Relaxed surfaces of LaPd4P2 (P42/mnm)

Miller indices refer to the conventional cell with roughly a = 7.8 Å, c = 3.9 Å. A slab's termination, or an adsorbate's site, needn't be the most stable one. Unless it was free, the lattice is the bulk crystal's, which may come from another functional.

A (211) slab (8 La, 16 P and 32 Pd atoms), relaxed in r2SCAN:
56
Lattice="8.7161 0 0 -3.343 10.4164 0 0 0 25.1694" pbc="T T F"
P 4.635 1.476 8.188
Pd 2.264 9.718 8.166
P 0.272 1.332 8.321
Pd 3.899 7.402 8.508
Pd 2.402 2.409 8.589
La 5.337 4.434 8.602
La -0.703 9.63 8.676
Pd 2.138 5.27 8.8
P 1.545 7.536 8.826
Pd -0.08 3.594 8.945
Pd -0.536 6.362 8.951
Pd 6.786 1.63 9.28
P 6.111 7.421 9.386
Pd 4.998 9.759 9.487
Pd 4.186 1.623 10.529
P 3.008 3.821 10.495
P 7.231 3.523 10.829
Pd 2.378 9.72 10.889
Pd 0.771 4.931 11.182
Pd 0.56 7.696 11.159
La 1.037 1.578 11.348
Pd -1.868 5.887 11.305
La 3.663 6.806 11.288
Pd -2.153 8.636 11.514
P 0.026 10.005 11.709
Pd 5.067 3.916 11.853
P 4.487 9.722 11.974
Pd 6.561 1.565 12.236
Pd 2.513 3.845 12.934
P 1.245 6.104 13.196
Pd 4.007 1.494 13.316
P 5.705 5.821 13.46
Pd -0.831 7.19 13.655
La -0.679 3.832 13.821
La 2.069 9.02 13.882
Pd -1.116 9.939 13.864
Pd 8.303 0.479 13.988
Pd 5.171 8.131 14.01
P 1.844 1.886 14.34
Pd 3.354 6.106 14.281
Pd 4.889 3.787 14.64
P 6.067 1.589 14.674
Pd 0.733 6.067 15.682
P -0.38 8.405 15.783
Pd 2.289 3.78 15.89
Pd 0.438 1.816 16.224
Pd -2.449 9.464 16.218
P 4.186 8.29 16.343
Pd 6.937 0.14 16.369
La 6.434 6.197 16.493
La 3.737 0.976 16.567
Pd 6.673 3 16.58
Pd 1.832 8.425 16.662
P 0.087 4.078 16.848
P 4.44 3.934 16.982
Pd 3.468 6.108 17.003

A (211) slab with H added as an adsorbate (1 H, 8 La, 16 P and 32 Pd atoms), relaxed in r2SCAN with the first 28 atoms held:
57
Lattice="8.7161 0 0 -3.343 10.4164 0 0 0 25.1694" pbc="T T F"
P 4.635 1.476 6.938
Pd 2.264 9.718 6.916
P 0.272 1.332 7.071
Pd 2.402 2.409 7.339
Pd 3.899 7.402 7.258
La 5.337 4.434 7.352
La -0.703 9.63 7.426
Pd 2.138 5.27 7.55
P 1.545 7.536 7.576
Pd -0.08 3.594 7.695
Pd -0.536 6.362 7.701
Pd 6.786 1.63 8.03
P 6.111 7.421 8.136
Pd 4.998 9.759 8.237
P 3.008 3.821 9.245
Pd 4.186 1.623 9.279
P 7.231 3.523 9.579
Pd 2.378 9.72 9.639
Pd 0.771 4.931 9.932
Pd 0.56 7.696 9.909
La 3.663 6.806 10.038
La 1.037 1.578 10.098
Pd -1.868 5.887 10.055
Pd -2.153 8.636 10.264
P 0.026 10.005 10.459
Pd 5.067 3.916 10.603
P 4.487 9.722 10.724
Pd 6.561 1.565 10.986
Pd 2.507 3.826 11.677
P 1.253 6.105 11.936
Pd 3.999 1.487 12.075
P 5.715 5.824 12.213
Pd -0.841 7.162 12.392
La -0.669 3.816 12.565
La 2.075 9.017 12.623
Pd -1.113 9.914 12.627
Pd 8.324 0.497 12.745
Pd 5.213 8.135 12.841
Pd 3.378 6.097 13.003
P 1.823 1.866 13.099
P 6.081 1.552 13.417
Pd 4.916 3.777 13.374
Pd 0.753 6.027 14.394
P -0.384 8.361 14.503
Pd 2.319 3.749 14.592
Pd 6.949 0.108 15.118
Pd 0.502 1.786 15.136
P 4.185 8.243 15.068
Pd -2.445 9.431 15.079
La 3.733 0.938 15.341
Pd 6.69 2.973 15.299
La 6.454 6.163 15.271
Pd 1.833 8.383 15.381
P 0.097 4.061 15.566
P 4.452 3.897 15.718
Pd 3.468 6.073 15.729
H 1.281 0.39 16.053

A (211) slab with H added as an adsorbate (1 H, 8 La, 16 P and 32 Pd atoms), relaxed in r2SCAN with the first 28 atoms held:
57
Lattice="8.7161 0 0 -3.343 10.4164 0 0 0 25.1694" pbc="T T F"
P 4.635 1.476 6.938
Pd 2.264 9.718 6.916
P 0.272 1.332 7.071
Pd 2.402 2.409 7.339
Pd 3.899 7.402 7.258
La 5.337 4.434 7.352
La -0.703 9.63 7.426
Pd 2.138 5.27 7.55
P 1.545 7.536 7.576
Pd -0.08 3.594 7.695
Pd -0.536 6.362 7.701
Pd 6.786 1.63 8.03
P 6.111 7.421 8.136
Pd 4.998 9.759 8.237
P 3.008 3.821 9.245
Pd 4.186 1.623 9.279
P 7.231 3.523 9.579
Pd 2.378 9.72 9.639
Pd 0.771 4.931 9.932
Pd 0.56 7.696 9.909
La 3.663 6.806 10.038
La 1.037 1.578 10.098
Pd -1.868 5.887 10.055
Pd -2.153 8.636 10.264
P 0.026 10.005 10.459
Pd 5.067 3.916 10.603
P 4.487 9.722 10.724
Pd 6.561 1.565 10.986
Pd 2.51 3.841 11.685
P 1.259 6.091 11.952
Pd 4.001 1.483 12.063
P 5.71 5.811 12.209
Pd -0.832 7.169 12.387
La -0.685 3.815 12.565
La 2.06 9.018 12.615
Pd -1.127 9.924 12.629
Pd 8.309 0.488 12.745
Pd 5.205 8.134 12.769
Pd 3.382 6.105 13.038
P 1.846 1.874 13.095
P 6.075 1.528 13.44
Pd 4.902 3.766 13.378
Pd 0.747 6.055 14.4
P -0.387 8.378 14.515
Pd 2.303 3.765 14.599
P 4.16 8.195 14.993
Pd 0.486 1.81 15.07
Pd -2.44 9.423 15.068
Pd 7.006 0.089 15.177
La 3.758 0.947 15.327
Pd 6.679 2.971 15.312
La 6.45 6.16 15.261
Pd 1.84 8.401 15.381
P 0.085 4.087 15.573
P 4.443 3.894 15.719
Pd 3.462 6.058 15.775
H 0.034 0.289 15.975

A (211) slab with S added as an adsorbate (8 La, 16 P, 32 Pd and 1 S atoms), relaxed in r2SCAN with the first 28 atoms held:
57
Lattice="8.7161 0 0 -3.343 10.4164 0 0 0 25.1694" pbc="T T F"
P 4.635 1.476 6.938
Pd 2.264 9.718 6.916
P 0.272 1.332 7.071
Pd 2.402 2.409 7.339
Pd 3.899 7.402 7.258
La 5.337 4.434 7.352
La -0.703 9.63 7.426
Pd 2.138 5.27 7.55
P 1.545 7.536 7.576
Pd -0.08 3.594 7.695
Pd -0.536 6.362 7.701
Pd 6.786 1.63 8.03
P 6.111 7.421 8.136
Pd 4.998 9.759 8.237
P 3.008 3.821 9.245
Pd 4.186 1.623 9.279
P 7.231 3.523 9.579
Pd 2.378 9.72 9.639
Pd 0.771 4.931 9.932
Pd 0.56 7.696 9.909
La 3.663 6.806 10.038
La 1.037 1.578 10.098
Pd -1.868 5.887 10.055
Pd -2.153 8.636 10.264
P 0.026 10.005 10.459
Pd 5.067 3.916 10.603
P 4.487 9.722 10.724
Pd 6.561 1.565 10.986
Pd 2.502 3.826 11.683
P 1.266 6.098 11.934
Pd 3.993 1.501 12.098
P 5.717 5.842 12.212
Pd -0.836 7.141 12.387
La -0.674 3.808 12.555
La 2.067 9.048 12.62
Pd -1.115 9.905 12.643
Pd 8.334 0.538 12.762
Pd 5.233 8.157 12.84
Pd 3.382 6.127 13.002
P 1.816 1.859 13.125
P 6.083 1.542 13.422
Pd 4.926 3.805 13.36
Pd 0.745 5.983 14.386
P -0.373 8.331 14.447
Pd 2.336 3.739 14.58
P 4.161 8.204 15.005
Pd 6.942 0.074 15.11
Pd -2.439 9.324 15.143
Pd 0.496 1.764 15.198
Pd 6.679 2.955 15.279
La 6.476 6.154 15.329
Pd 1.825 8.322 15.373
La 3.685 0.889 15.511
P 0.092 4.031 15.549
P 4.464 3.892 15.695
Pd 3.478 6.052 15.727
S 1.408 0.352 16.934

A (211) slab with S added as an adsorbate (8 La, 16 P, 32 Pd and 1 S atoms), relaxed in r2SCAN with the first 28 atoms held:
57
Lattice="8.7161 0 0 -3.343 10.4164 0 0 0 25.1694" pbc="T T F"
P 4.635 1.476 6.938
Pd 2.264 9.718 6.916
P 0.272 1.332 7.071
Pd 2.402 2.409 7.339
Pd 3.899 7.402 7.258
La 5.337 4.434 7.352
La -0.703 9.63 7.426
Pd 2.138 5.27 7.55
P 1.545 7.536 7.576
Pd -0.08 3.594 7.695
Pd -0.536 6.362 7.701
Pd 6.786 1.63 8.03
P 6.111 7.421 8.136
Pd 4.998 9.759 8.237
P 3.008 3.821 9.245
Pd 4.186 1.623 9.279
P 7.231 3.523 9.579
Pd 2.378 9.72 9.639
Pd 0.771 4.931 9.932
Pd 0.56 7.696 9.909
La 3.663 6.806 10.038
La 1.037 1.578 10.098
Pd -1.868 5.887 10.055
Pd -2.153 8.636 10.264
P 0.026 10.005 10.459
Pd 5.067 3.916 10.603
P 4.487 9.722 10.724
Pd 6.561 1.565 10.986
Pd 2.519 3.833 11.679
P 1.232 6.106 11.94
Pd 4.007 1.504 12.086
P 5.707 5.814 12.221
Pd -0.839 7.207 12.391
La -0.688 3.828 12.601
Pd -1.138 9.97 12.589
La 2.058 9.026 12.667
Pd 8.206 0.421 12.804
Pd 5.169 8.11 12.755
Pd 3.371 6.074 12.993
P 1.815 1.906 13.082
P 6.1 1.576 13.421
Pd 4.942 3.784 13.399
Pd 0.791 6.161 14.388
P -0.373 8.391 14.549
Pd 2.264 3.786 14.628
Pd -2.439 9.472 14.921
Pd 0.397 1.851 14.956
P 4.225 8.243 15.039
Pd 7.008 0.111 15.262
La 6.499 6.181 15.3
La 3.671 1.046 15.457
Pd 6.464 2.834 15.549
P -0.022 4.133 15.504
Pd 1.813 8.527 15.463
P 4.38 4.11 15.654
Pd 3.351 6.197 15.731
S 5.888 1.024 17.085
